Relaxed point defects in YSc2S6Ag3 (P31m)

Each is one defect in a periodic cell, named by the atoms that it adds and removes. Nearby atoms may have rearranged, and its site needn't be the most stable one. Unless it was free, the lattice is the bulk crystal's, which may come from another functional.

One S vacancy (Ag12S23Sc8Y4, charge +2), relaxed in r2SCAN:
47
Lattice="-6.6847 0 6.7069 -6.6847 0 -6.7069 0 -11.5783 0" pbc="T T T"
Sc -6.734 -7.714 -6.641
Sc -6.729 -3.856 -6.639
Y -6.488 -11.577 -6.342
S -7.95 -9.568 -5.35
S -7.755 -5.784 -5.344
S -7.951 -2.006 -5.347
Ag -4.199 -7.406 -2.996
Ag -4.196 -4.177 -2.996
Ag -5.16 -0.006 -3.028
Ag -7.714 -9.83 -2.922
Ag -8.083 -5.784 -2.932
Ag -7.714 -1.735 -2.92
S -8.936 -7.807 -1.564
S -5.686 -5.789 -1.586
S -8.934 -3.762 -1.564
S -9.036 -11.575 -1.5
S -5.47 -9.556 -1.534
S -2.19 -7.886 -1.484
S -2.195 -3.682 -1.48
S -5.47 -2.018 -1.527
Sc -6.758 -7.675 -0.115
Y -3.35 -5.791 -0.079
Sc -6.757 -3.896 -0.121
Sc -9.998 -9.617 0.002
Y -10.105 -5.789 0.013
Sc -10.002 -1.949 0.006
Y -6.674 -0.001 -0.03
Sc -3.499 -9.422 0.155
Sc -3.5 -2.142 0.164
S -4.268 -11.569 1.254
S -7.838 -9.522 1.282
S -7.725 -5.784 1.293
S -7.842 -2.056 1.286
S -11.229 -7.837 1.351
S -4.636 -7.686 1.39
S -4.634 -3.888 1.386
S -11.224 -3.738 1.352
S -10.837 -11.57 1.478
Ag -6.858 -9.275 3.418
Ag -6.884 -2.308 3.434
Ag -8.165 -5.787 3.723
Ag -4.762 -0.007 3.675
Ag -4.429 -7.43 3.803
Ag -4.401 -4.184 3.79
S -5.782 -5.783 5.22
S -5.573 -9.667 5.369
S -5.574 -1.905 5.37

One S vacancy (Ag12S23Sc8Y4, charge -2), relaxed in r2SCAN:
47
Lattice="-6.6847 0 6.7069 -6.6847 0 -6.7069 0 -11.5783 0" pbc="T T T"
S -7.732 -5.783 -5.463
S -7.833 -9.631 -5.388
S -7.84 -1.965 -5.38
Ag -4.245 -7.137 -3.125
Ag -8.408 -5.788 -3.106
Ag -4.3 -4.39 -3.104
Ag -7.631 -9.908 -2.957
Ag -7.608 -1.679 -2.952
Ag -3.802 -11.546 -2.489
S -5.458 -9.609 -1.56
S -5.444 -2.003 -1.559
S -2.103 -7.98 -1.547
S -5.87 -5.796 -1.494
S -2.086 -3.59 -1.539
S -8.965 -0.006 -1.499
S -8.873 -7.777 -1.443
S -8.87 -3.81 -1.43
Y -3.342 -5.797 -0.312
Sc -9.939 -9.684 0.02
Sc -3.353 -9.547 0.026
Sc -6.66 -7.733 -0.009
Sc -6.668 -3.849 0.023
Sc -3.361 -2.031 0.032
Sc -9.94 -1.89 0.024
Y -13.182 -0.011 0.028
Y -6.633 -0.014 -0.029
Y -10.024 -5.81 0.261
S -11.268 -7.968 1.312
S -4.441 -7.724 1.302
S -4.428 -3.871 1.311
S -11.243 -3.629 1.301
S -4.262 -0.001 1.292
S -7.778 -9.598 1.406
S -7.541 -5.8 1.375
S -7.793 -1.995 1.421
S -10.958 -11.574 1.464
Ag -5.404 -11.565 3.495
Ag -8.588 -5.734 3.57
Ag -4.328 -7.44 3.739
Ag -4.333 -4.104 3.763
Ag -8.068 -10.19 3.995
Ag -8.071 -1.315 4.084
S -5.459 -1.979 5.148
S -5.444 -9.597 5.162
S -5.628 -5.794 5.255
Sc -6.699 -7.76 6.644
Sc -6.676 -3.813 6.64

One Ag vacancy (Ag11S24Sc8Y4, charge -1), loosely relaxed in r2SCAN:
47
Lattice="-6.6847 0 6.7069 -6.6847 0 -6.7069 0 -11.5783 0" pbc="T T T"
Sc -6.676 -7.708 -6.652
Sc -6.69 -3.826 -6.684
S -7.866 -9.546 -5.337
S -7.676 -5.765 -5.326
S -7.846 -2.01 -5.293
Ag -5.949 -1.308 -3.756
Ag -7.445 -10.223 -3.034
Ag -4.379 -7.62 -2.87
Ag -8.206 -5.781 -2.942
Ag -4.405 -3.944 -2.89
S -8.996 -11.551 -1.477
S -2.378 -11.561 -1.504
S -5.542 -9.559 -1.47
S -8.878 -7.811 -1.459
S -2.172 -7.79 -1.457
S -5.674 -5.769 -1.486
S -8.863 -3.759 -1.473
S -2.179 -3.763 -1.489
S -5.527 -1.965 -1.418
Y -6.699 -11.545 0.03
Sc -10.06 -9.677 0.023
Sc -3.359 -9.657 -0.013
Sc -6.688 -7.717 0.003
Y -10.007 -5.78 0.037
Y -3.344 -5.77 0.038
Sc -6.703 -3.831 -0.001
Sc -10.021 -1.894 -0.039
Sc -3.324 -1.885 0.009
S -4.354 -11.559 1.372
S -7.877 -9.524 1.375
S -11.2 -7.808 1.395
S -4.511 -7.815 1.362
S -7.657 -5.773 1.387
S -11.195 -3.737 1.369
S -4.514 -3.725 1.356
S -7.869 -2.003 1.358
S -11.056 -0.014 1.387
Ag -7.595 -10.036 3.731
Ag -4.264 -7.349 3.746
Ag -8.43 -5.803 3.693
Ag -7.669 -1.587 3.748
Ag -4.552 -11.549 3.823
Ag -4.294 -4.128 3.762
S -5.533 -9.52 5.198
S -5.531 -2.021 5.171
S -5.679 -5.778 5.262
Y -6.718 -11.572 6.672

One Y vacancy (Ag12S24Sc8Y3, charge -3), loosely relaxed in r2SCAN:
47
Lattice="-6.6847 0 6.7069 -6.6847 0 -6.7069 0 -11.5783 0" pbc="T T T"
Sc -6.681 -7.844 -6.698
Sc -6.687 -3.737 -6.702
S -7.863 -9.554 -5.388
S -7.632 -5.792 -5.396
S -7.861 -2.025 -5.388
Ag -7.432 -10.103 -3.084
Ag -8.445 -5.798 -3.095
Ag -7.477 -1.576 -3.054
Ag -4.328 -4.168 -2.954
Ag -4.598 -0.003 -3.027
Ag -4.336 -7.416 -2.944
S -2.465 -0.002 -1.552
S -5.552 -9.552 -1.462
S -8.821 -7.783 -1.469
S -2.19 -7.828 -1.511
S -5.673 -5.787 -1.457
S -8.818 -3.798 -1.475
S -2.188 -3.753 -1.521
S -5.552 -2.027 -1.451
S -8.988 0 -1.531
Y -6.698 -11.576 0.036
Sc -10.108 -9.725 -0.001
Sc -3.252 -9.713 0.034
Sc -6.695 -7.735 0.032
Y -10.042 -5.786 -0.014
Y -3.313 -5.792 0.02
Sc -6.695 -3.844 0.038
Sc -10.105 -1.854 -0.005
Sc -3.253 -1.875 0.033
S -4.495 -7.811 1.324
S -4.496 -3.774 1.327
S -11.104 -0.004 1.253
S -7.867 -9.545 1.389
S -11.179 -7.824 1.365
S -7.706 -5.793 1.38
S -11.185 -3.746 1.359
S -7.869 -2.028 1.389
S -4.35 -0.003 1.408
Ag -4.348 -7.444 3.739
Ag -7.576 -10.024 3.835
Ag -8.119 -5.793 3.789
Ag -4.357 -4.114 3.75
Ag -7.575 -1.544 3.831
Ag -4.89 -11.569 3.857
S -5.424 -9.415 5.102
S -5.432 -2.148 5.111
S -5.695 -5.792 5.259

One Y vacancy (Ag12S24Sc8Y3, charge -2, atomic moments summing to 0.7 μB), relaxed in r2SCAN:
47
Lattice="-6.6847 0 6.7069 -6.6847 0 -6.7069 0 -11.5783 0" pbc="T T T"
Sc -6.689 -7.835 -6.677
Sc -6.709 -3.756 -6.664
S -7.862 -9.576 -5.404
S -7.647 -5.797 -5.383
S -7.85 -1.994 -5.404
Ag -7.428 -10.095 -3.092
Ag -8.448 -5.792 -3.079
Ag -7.458 -1.562 -3.068
Ag -4.608 -0.016 -3.056
Ag -4.317 -4.178 -2.958
Ag -4.33 -7.418 -2.941
S -2.498 -0.011 -1.618
S -5.541 -9.567 -1.469
S -8.824 -7.778 -1.479
S -2.182 -7.827 -1.507
S -5.675 -5.783 -1.456
S -8.823 -3.79 -1.484
S -2.183 -3.757 -1.51
S -5.544 -2.014 -1.454
S -8.982 0.001 -1.529
Y -6.69 -11.573 0.041
Sc -10.078 -9.687 -0.02
Sc -3.263 -9.703 0.03
Sc -6.693 -7.729 0.03
Y -10.04 -5.787 0.007
Y -3.327 -5.798 0.022
Sc -6.7 -3.848 0.041
Sc -10.071 -1.877 -0.007
Sc -3.269 -1.898 0.045
S -11.084 -11.575 1.245
S -4.498 -7.827 1.346
S -4.504 -3.769 1.347
S -7.871 -9.549 1.389
S -11.183 -7.829 1.366
S -7.696 -5.79 1.38
S -11.189 -3.738 1.358
S -7.869 -2.014 1.403
S -4.341 -0.009 1.396
Ag -4.854 -11.561 3.835
Ag -7.587 -10.007 3.83
Ag -4.396 -7.481 3.769
Ag -8.133 -5.792 3.783
Ag -4.375 -4.093 3.768
Ag -7.549 -1.54 3.852
S -5.446 -9.454 5.129
S -5.433 -2.142 5.103
S -5.678 -5.785 5.229

One Sc vacancy (Ag12S24Sc7Y4, charge -3), loosely relaxed in r2SCAN:
47
Lattice="-6.6847 0 6.7069 -6.6847 0 -6.7069 0 -11.5783 0" pbc="T T T"
S -7.837 -1.972 -5.414
S -7.92 -9.601 -5.331
S -7.7 -5.686 -5.308
Ag -4.078 -7.387 -3.073
Ag -4.833 -11.571 -2.962
Ag -7.591 -10.07 -2.996
Ag -8.398 -5.802 -3.005
Ag -4.237 -4.319 -2.992
Ag -7.65 -1.647 -3.002
S -2.337 -11.574 -1.551
S -5.556 -9.567 -1.475
S -8.844 -7.804 -1.494
S -2.253 -7.802 -1.488
S -5.689 -5.805 -1.474
S -2.178 -3.769 -1.546
S -8.847 -3.746 -1.47
S -5.527 -2.035 -1.518
S -9.003 -0.032 -1.456
Sc -10.087 -9.561 0.033
Sc -3.267 -9.628 0.031
Sc -6.684 -7.725 0.024
Y -10.119 -5.841 0.013
Y -3.258 -5.831 0.02
Sc -6.683 -3.9 -0.009
Sc -0.038 -3.927 0.027
Sc -10.038 -1.922 0.005
Sc -3.315 -1.931 -0.043
Y -6.692 -0.002 0
S -11.222 -7.822 1.326
S -4.503 -3.736 1.301
S -4.345 -0.049 1.306
S -11.016 -11.571 1.359
S -7.836 -9.571 1.369
S -4.515 -7.816 1.378
S -7.708 -5.786 1.352
S -11.203 -3.748 1.365
S -7.854 -2.047 1.362
Ag -4.319 -4.147 3.681
Ag -7.547 -1.589 3.737
Ag -4.856 -0.02 3.67
Ag -7.674 -9.651 3.841
Ag -4.487 -7.578 3.845
Ag -7.858 -5.883 3.828
S -5.43 -9.665 5.122
S -5.607 -5.671 5.156
S -5.515 -2.008 5.254
Y -6.675 -11.452 6.694

One Sc vacancy (Ag12S24Sc7Y4, charge -2, atomic moments summing to 0.7 μB), relaxed in r2SCAN:
47
Lattice="-6.6847 0 6.7069 -6.6847 0 -6.7069 0 -11.5783 0" pbc="T T T"
Sc -6.69 -3.926 -6.658
S -7.902 -9.535 -5.411
S -7.831 -1.991 -5.403
S -7.673 -5.722 -5.323
Ag -7.557 -10.124 -3.09
Ag -4.474 -7.217 -3.094
Ag -8.564 -5.804 -3.079
Ag -4.747 -11.53 -2.961
Ag -7.65 -1.672 -2.999
Ag -4.402 -4.064 -2.91
S -2.491 -7.791 -1.691
S -2.309 -11.565 -1.578
S -5.581 -9.576 -1.478
S -8.82 -7.801 -1.49
S -8.803 -3.773 -1.47
S -2.167 -3.829 -1.53
S -5.516 -2.021 -1.512
S -8.974 -0.032 -1.477
S -5.676 -5.805 -1.421
Sc -3.286 -1.928 -0.069
Sc -3.292 -9.662 0.01
Sc -10.04 -9.628 -0.036
Sc -6.685 -7.735 0.049
Y -10.042 -5.825 0.025
Sc -6.661 -3.883 0.043
Sc -10.017 -1.943 0
Y -6.676 -0.001 0.023
Y -3.244 -5.832 0.074
S -4.459 -3.736 1.325
S -11.004 -0.005 1.34
S -4.31 -0.048 1.313
S -7.856 -9.569 1.392
S -11.118 -7.875 1.354
S -4.502 -7.843 1.372
S -7.672 -5.795 1.41
S -11.16 -3.761 1.376
S -7.843 -2.046 1.377
Ag -4.39 -4.029 3.745
Ag -4.868 -0.064 3.666
Ag -4.453 -7.58 3.813
Ag -7.651 -1.779 3.8
Ag -7.612 -9.456 3.865
Ag -7.706 -6.02 3.882
S -5.404 -9.667 5.095
S -5.558 -5.712 5.199
S -5.496 -2.021 5.228
Y -6.68 -11.464 6.694

One interstitial S atom (Ag12S25Sc8Y4, charge -2), loosely relaxed in r2SCAN:
49
Lattice="-6.6847 0 6.7069 -6.6847 0 -6.7069 0 -11.5783 0" pbc="T T T"
Sc -6.635 -7.747 -6.598
Sc -6.626 -3.832 -6.582
S -7.777 -9.712 -5.534
S -7.78 -1.873 -5.518
S -7.728 -5.791 -5.339
Ag -4.857 -11.566 -3.15
Ag -7.542 -10.082 -3.133
Ag -7.513 -1.52 -3.123
Ag -8.423 -5.795 -3.033
Ag -4.494 -7.821 -2.811
Ag -4.517 -3.753 -2.803
S -8.88 -7.799 -1.576
S -5.655 -5.792 -1.599
S -8.882 -3.788 -1.579
S -2.659 -0.008 -1.636
S -2.183 -7.725 -1.486
S -2.202 -3.836 -1.463
S -5.652 -9.691 -1.376
S -5.647 -1.88 -1.362
S -8.855 -0.009 -1.347
Sc -3.321 -9.694 -0.082
Sc -6.709 -7.687 -0.111
Sc -6.713 -3.894 -0.124
Sc -3.325 -1.872 -0.051
Sc -10.086 -9.624 -0.027
Y -10.014 -5.797 -0.006
Y -3.401 -5.794 0.026
Sc -10.094 -1.958 -0.026
Y -6.675 -0.006 0.598
S -11.207 -11.576 1.151
S -7.977 -9.322 1.278
S -4.546 -7.859 1.287
S -7.661 -5.79 1.31
S -4.546 -3.723 1.286
S -7.985 -2.264 1.271
S -4.07 -11.56 1.361
S -11.162 -7.773 1.45
S -11.153 -3.821 1.46
S -6.591 -0.01 3.335
Ag -4.399 -7.327 3.649
Ag -4.406 -4.264 3.644
Ag -8.017 -9.527 3.746
Ag -8.07 -5.742 3.701
Ag -7.888 -2.155 3.74
Ag -4.126 -11.491 3.864
S -5.404 -9.249 5.218
S -5.405 -2.339 5.228
S -5.705 -5.789 5.304
Y -6.682 -0.007 6.022

One interstitial S atom (Ag12S25Sc8Y4, charge -1, atomic moments summing to 0.8 μB), relaxed in r2SCAN:
49
Lattice="-6.6847 0 6.7069 -6.6847 0 -6.7069 0 -11.5783 0" pbc="T T T"
Sc -6.614 -7.74 -6.627
Sc -6.613 -3.833 -6.632
S -7.762 -9.688 -5.496
S -7.771 -1.898 -5.495
S -7.696 -5.786 -5.373
Ag -4.885 -11.564 -3.139
Ag -7.537 -10.027 -3.086
Ag -8.385 -5.795 -3.063
Ag -7.524 -1.538 -3.094
Ag -4.48 -7.805 -2.835
Ag -4.52 -3.751 -2.841
S -8.845 -7.801 -1.588
S -5.64 -5.791 -1.601
S -8.85 -3.786 -1.589
S -2.164 -7.755 -1.483
S -2.185 -3.841 -1.483
S -2.641 -0.007 -1.549
S -5.603 -9.687 -1.363
S -5.604 -1.886 -1.362
S -8.875 -0.006 -1.391
Sc -6.694 -7.677 -0.113
Sc -6.699 -3.895 -0.121
Sc -10.062 -9.617 -0.03
Sc -3.318 -9.635 0.002
Y -9.986 -5.795 -0.017
Y -3.379 -5.801 0.01
Sc -10.071 -1.965 -0.03
Sc -3.319 -1.958 -0.003
Y -6.693 -0.001 0.511
S -11.168 -11.577 1.171
S -7.96 -9.321 1.278
S -4.543 -7.835 1.314
S -7.637 -5.786 1.311
S -4.542 -3.754 1.306
S -7.963 -2.25 1.273
S -11.153 -7.773 1.424
S -11.15 -3.816 1.422
S -4.113 -0.009 1.406
S -6.683 -11.553 3.314
Ag -8.332 -9.67 3.689
Ag -4.353 -7.339 3.674
Ag -8.004 -5.797 3.713
Ag -4.35 -4.229 3.672
Ag -8.095 -2.033 3.725
Ag -4.246 -11.498 3.865
S -5.387 -9.326 5.193
S -5.393 -2.249 5.185
S -5.677 -5.788 5.273
Y -6.685 -0.004 6.125

One interstitial Ag atom (Ag13S24Sc8Y4, charge +1), relaxed in r2SCAN:
49
Lattice="-6.6847 0 6.7069 -6.6847 0 -6.7069 0 -11.5783 0" pbc="T T T"
Y -6.677 -11.576 -6.668
S -7.831 -9.533 -5.35
S -7.631 -5.793 -5.352
S -7.827 -2.04 -5.351
Ag -4.273 -7.433 -2.97
Ag -8.205 -5.793 -2.997
Ag -4.258 -4.174 -2.978
Ag -5.024 -0.009 -3.026
Ag -7.691 -9.92 -2.948
Ag -7.687 -1.663 -2.945
S -5.474 -9.543 -1.545
S -8.831 -7.804 -1.519
S -2.166 -7.78 -1.469
S -5.639 -5.792 -1.516
S -8.83 -3.773 -1.528
S -2.157 -3.792 -1.485
S -5.475 -2.037 -1.535
S -8.991 -0.001 -1.475
S -2.277 -0.002 -1.434
Y -6.615 -11.575 -0.076
Sc -6.632 -7.692 -0.058
Sc -6.633 -3.889 -0.058
Sc -3.322 -9.661 0.015
Sc -9.984 -9.622 -0.038
Sc -13.326 -7.721 0.025
Y -10 -5.785 0.003
Y -3.306 -5.777 0.049
Sc -13.331 -3.86 0.028
Sc -9.984 -1.955 -0.041
Sc -3.317 -1.926 0.011
S -7.798 -9.558 1.317
S -11.139 -7.83 1.345
S -4.5 -7.821 1.338
S -7.636 -5.791 1.319
S -11.142 -3.745 1.345
S -4.507 -3.749 1.344
S -7.799 -2.02 1.312
S -10.993 0.001 1.338
S -4.309 -0.005 1.362
Ag -8.812 0 2.796
Ag -7.371 -9.17 3.675
Ag -4.283 -7.396 3.726
Ag -8.159 -5.796 3.698
Ag -4.279 -4.207 3.721
Ag -7.354 -2.384 3.667
Ag -5.084 -0.004 3.664
S -5.463 -9.58 5.231
S -5.665 -5.791 5.208
S -5.467 -2 5.241

One interstitial Y atom (Ag12S24Sc8Y5, charge +3), loosely relaxed in r2SCAN:
49
Lattice="-6.6847 0 6.7069 -6.6847 0 -6.7069 0 -11.5783 0" pbc="T T T"
Sc -6.679 -3.866 -6.682
S -7.669 -5.821 -5.376
S -7.834 -1.979 -5.401
S -7.798 -9.55 -5.338
Ag -4.405 -6.395 -3.395
Ag -5.726 -0.35 -3.31
Ag -8.315 -5.753 -3.037
Ag -8.062 -1.947 -3.002
Ag -7.668 -9.707 -2.909
Ag -4.271 -3.631 -2.925
S -2.294 -11.484 -1.601
S -5.431 -9.604 -1.569
S -2.251 -7.846 -1.563
S -8.817 -7.793 -1.51
S -2.159 -3.798 -1.493
S -5.576 -2 -1.455
S -8.943 -0.012 -1.486
S -5.702 -5.757 -1.443
S -8.876 -3.799 -1.44
Sc -10.007 -9.658 -0.247
Sc -6.642 -7.653 0.002
Y -10.013 -5.81 0.028
Y -3.367 -5.769 0.04
Sc -3.337 -1.946 -0.042
Y -6.651 -0.014 0.038
Sc -6.677 -3.855 0.085
Sc -10.002 -1.97 0.053
Sc -3.311 -9.634 0.156
S -10.968 -11.497 1.431
S -7.912 -9.531 1.416
S -11.175 -7.927 1.408
S -4.525 -7.823 1.382
S -7.668 -5.805 1.388
S -11.19 -3.787 1.389
S -4.477 -3.715 1.361
S -7.853 -2.008 1.404
S -4.304 -0.009 1.366
Y -10.023 -9.615 3.304
Ag -6.876 -10.632 3.388
Ag -4.36 -4.146 3.748
Ag -4.326 -7.433 3.775
Ag -8.028 -5.836 3.796
Ag -7.682 -1.859 3.828
Ag -4.36 -0.296 3.753
S -5.497 -9.541 5.165
S -5.667 -5.804 5.239
S -5.486 -2.021 5.254
Y -6.653 -11.55 6.669
Sc -6.73 -7.718 6.657

One interstitial Sc atom (Ag12S24Sc9Y4, charge +3), relaxed in r2SCAN:
49
Lattice="-6.6847 0 6.7069 -6.6847 0 -6.7069 0 -11.5783 0" pbc="T T T"
Sc -6.682 -3.848 -6.66
S -7.692 -5.83 -5.376
S -7.857 -1.971 -5.383
S -7.832 -9.551 -5.344
Ag -5.671 -0.2 -3.187
Ag -4.182 -6.65 -3.149
Ag -8.295 -5.751 -3.016
Ag -7.941 -1.941 -2.955
Ag -7.771 -9.667 -2.896
Ag -4.35 -3.808 -2.869
S -2.323 -11.443 -1.663
S -5.393 -9.601 -1.665
S -2.269 -7.907 -1.661
S -5.737 -5.751 -1.451
S -2.171 -3.8 -1.482
S -8.953 -0.007 -1.464
S -8.84 -7.773 -1.444
S -8.896 -3.803 -1.4
S -5.577 -2.004 -1.449
Sc -10.001 -9.661 -0.163
Y -13.33 -11.547 -0.006
Sc -0.019 -7.736 0
Sc -6.67 -7.623 0.043
Y -3.383 -5.789 0.03
Sc -3.351 -1.951 -0.027
Sc -3.325 -9.645 0.1
Y -10.036 -5.796 0.123
Sc -6.685 -3.836 0.089
Sc -10.003 -1.961 0.088
Y -6.656 -0.001 0.052
S -4.53 -7.847 1.364
S -7.666 -5.788 1.427
S -11.208 -3.749 1.426
S -4.475 -3.73 1.37
S -7.844 -1.989 1.418
S -4.302 -0.002 1.352
S -10.947 -11.478 1.508
S -7.935 -9.519 1.469
S -11.166 -7.966 1.503
Sc -10.034 -9.67 3.317
Ag -7.008 -10.563 3.504
Ag -4.306 -7.401 3.75
Ag -4.332 -4.17 3.764
Ag -7.666 -1.87 3.848
Ag -4.424 -0.187 3.765
Ag -7.91 -5.822 3.857
S -5.477 -9.532 5.205
S -5.64 -5.816 5.291
S -5.481 -2.001 5.272

One interstitial Sc atom (Ag12S24Sc9Y4, charge +2, atomic moments summing to 0.7 μB), loosely relaxed in r2SCAN:
49
Lattice="-6.6847 0 6.7069 -6.6847 0 -6.7069 0 -11.5783 0" pbc="T T T"
Sc -6.684 -3.85 -6.661
S -7.694 -5.822 -5.372
S -7.858 -1.981 -5.374
S -7.846 -9.55 -5.347
Ag -5.646 -0.193 -3.162
Ag -4.171 -6.672 -3.13
Ag -8.303 -5.778 -3.015
Ag -7.98 -1.9 -2.952
Ag -7.787 -9.689 -2.896
Ag -4.372 -3.824 -2.869
S -2.31 -11.48 -1.642
S -5.437 -9.599 -1.638
S -2.245 -7.867 -1.64
S -5.734 -5.755 -1.451
S -2.175 -3.788 -1.488
S -5.577 -2.01 -1.45
S -8.859 -7.781 -1.446
S -8.89 -3.801 -1.407
S -8.97 -0.004 -1.441
Y -6.659 -11.571 0.049
Y -13.335 -11.543 -0.004
Sc -10.01 -9.654 -0.036
Sc -3.324 -9.648 0.016
Sc -6.67 -7.663 0.019
Sc -0.02 -7.745 -0.001
Y -3.372 -5.793 0.023
Sc -3.341 -1.931 -0.033
Y -10.028 -5.809 0.107
Sc -6.685 -3.844 0.088
Sc -10.005 -1.942 0.086
S -4.296 -11.574 1.344
S -4.517 -7.845 1.345
S -7.657 -5.803 1.416
S -11.202 -3.758 1.419
S -4.474 -3.728 1.362
S -7.842 -1.998 1.422
S -10.981 -11.518 1.501
S -7.892 -9.523 1.462
S -11.189 -7.917 1.492
Sc -10.015 -9.659 3.299
Ag -7.014 -10.525 3.531
Ag -4.301 -7.398 3.731
Ag -4.32 -4.183 3.75
Ag -7.906 -5.782 3.847
Ag -4.418 -0.191 3.758
Ag -7.647 -1.861 3.85
S -5.469 -9.535 5.217
S -5.639 -5.807 5.28
S -5.475 -2.014 5.271

S in place of one Ag atom (Ag11S25Sc8Y4, charge +3), loosely relaxed in r2SCAN:
48
Lattice="-6.6847 0 6.7069 -6.6847 0 -6.7069 0 -11.5783 0" pbc="T T T"
S -7.622 -5.793 -5.378
S -7.695 -9.527 -5.31
S -7.829 -2.023 -5.322
S -4.888 -0.206 -3.416
Ag -4.187 -7.151 -3.044
Ag -8.216 -5.682 -3.043
Ag -7.959 -9.808 -2.897
Ag -4.425 -4.122 -2.918
Ag -7.42 -1.934 -2.935
S -5.445 -10.154 -2.439
S -2.23 -7.856 -1.505
S -8.723 -7.71 -1.525
S -2.224 -3.751 -1.471
S -8.8 -3.744 -1.488
S -9.042 -0.001 -1.464
S -2.323 -11.551 -1.418
S -5.701 -5.859 -1.419
S -5.54 -2.139 -1.338
Sc -9.898 -9.466 -0.128
Sc -13.312 -7.681 -0.046
Y -10.074 -5.734 0.029
Sc -0.017 -3.855 -0.016
Sc -9.981 -1.999 -0.035
Y -6.717 -0.087 0.016
Sc -3.119 -9.643 0.144
Y -3.34 -5.812 0.065
Sc -3.331 -1.941 0.098
Sc -6.648 -3.868 0.157
Sc -6.763 -7.486 0.267
S -4.347 -11.517 1.312
S -7.786 -9.547 1.31
S -4.521 -7.905 1.345
S -11.156 -7.812 1.324
S -10.956 -11.418 1.373
S -4.472 -3.777 1.449
S -11.207 -3.683 1.374
S -7.897 -2.004 1.419
S -7.794 -5.697 1.525
Ag -5.155 -11.564 3.595
Ag -7.745 -9.853 3.757
Ag -4.343 -7.608 3.788
Ag -7.777 -1.698 3.842
Ag -4.269 -4.004 3.852
Ag -7.99 -5.778 3.954
S -5.476 -9.577 5.195
S -5.637 -5.778 5.162
S -5.506 -1.973 5.193
Y -6.704 -0.016 6.65

S in place of one Ag atom (Ag11S25Sc8Y4, charge +1), loosely relaxed in r2SCAN:
48
Lattice="-6.6847 0 6.7069 -6.6847 0 -6.7069 0 -11.5783 0" pbc="T T T"
Y -6.637 -0.009 -6.543
S -7.632 -5.811 -5.375
S -7.801 -9.528 -5.291
S -7.834 -2.059 -5.287
S -4.954 -0.215 -3.432
Ag -8.535 -5.724 -3.136
Ag -4.231 -7.257 -3.015
Ag -4.399 -4.103 -2.91
Ag -7.766 -1.755 -2.852
Ag -7.714 -9.612 -2.775
S -5.247 -10.107 -2.225
S -9.061 -11.558 -1.493
S -2.177 -7.866 -1.522
S -8.771 -7.675 -1.493
S -8.827 -3.804 -1.456
S -2.185 -3.755 -1.487
S -5.68 -5.87 -1.437
S -5.524 -2.146 -1.383
S -2.183 -0.03 -1.358
Sc -9.922 -9.496 -0.126
Sc -9.957 -1.972 -0.051
Y -6.656 -0.055 -0.092
Sc -3.178 -9.72 0.022
Sc -13.342 -7.729 -0.026
Y -3.321 -5.826 0.013
Sc -0.026 -3.838 0.008
Y -10.085 -5.718 0.068
Sc -6.618 -3.855 0.099
Sc -3.32 -1.953 0.063
Sc -6.746 -7.5 0.216
S -4.355 -11.559 1.325
S -7.743 -9.547 1.256
S -4.499 -7.907 1.288
S -11.161 -7.819 1.324
S -10.835 -11.395 1.369
S -4.452 -3.817 1.425
S -11.204 -3.675 1.378
S -7.824 -2.001 1.355
S -7.76 -5.708 1.486
Ag -5.082 -11.575 3.647
Ag -7.75 -9.936 3.696
Ag -4.412 -7.606 3.751
Ag -7.704 -1.643 3.76
Ag -8.085 -5.774 3.899
Ag -4.371 -3.943 3.861
S -5.494 -9.579 5.215
S -5.647 -5.792 5.2
S -5.501 -1.969 5.266

S in place of one Ag atom (Ag11S25Sc8Y4, charge +2, atomic moments summing to 0.7 μB), loosely relaxed in r2SCAN:
48
Lattice="-6.6847 0 6.7069 -6.6847 0 -6.7069 0 -11.5783 0" pbc="T T T"
S -7.622 -5.802 -5.365
S -7.72 -9.544 -5.301
S -7.819 -2.019 -5.299
S -4.915 -0.193 -3.435
Ag -8.519 -5.732 -3.126
Ag -4.181 -7.134 -3.04
Ag -4.443 -4.087 -2.899
Ag -7.721 -1.844 -2.855
Ag -7.881 -9.691 -2.849
S -5.358 -10.136 -2.371
S -9.056 -11.567 -1.479
S -2.199 -7.875 -1.515
S -8.728 -7.691 -1.486
S -8.817 -3.816 -1.45
S -2.193 -3.752 -1.479
S -5.682 -5.872 -1.411
S -5.529 -2.136 -1.39
S -2.279 -0.002 -1.419
Sc -9.896 -9.468 -0.116
Sc -9.957 -2.007 -0.061
Sc -13.327 -7.701 -0.034
Y -3.311 -5.818 0.029
Sc -0.022 -3.841 0.017
Y -6.692 -0.101 -0.045
Sc -3.118 -9.679 0.112
Y -10.073 -5.739 0.088
Sc -6.618 -3.858 0.117
Sc -3.323 -1.954 0.076
Sc -6.746 -7.483 0.266
S -4.352 -11.536 1.304
S -7.748 -9.562 1.278
S -4.491 -7.904 1.324
S -11.164 -7.83 1.341
S -10.907 -11.416 1.367
S -4.448 -3.803 1.43
S -11.194 -3.675 1.384
S -7.864 -2.011 1.384
S -7.756 -5.686 1.526
Ag -5.093 -11.559 3.619
Ag -7.727 -9.902 3.721
Ag -4.373 -7.594 3.773
Ag -4.342 -3.962 3.85
Ag -7.723 -1.664 3.793
Ag -8.016 -5.785 3.943
S -5.463 -9.57 5.207
S -5.628 -5.788 5.203
S -5.489 -1.984 5.221
Y -6.683 -0.02 6.692
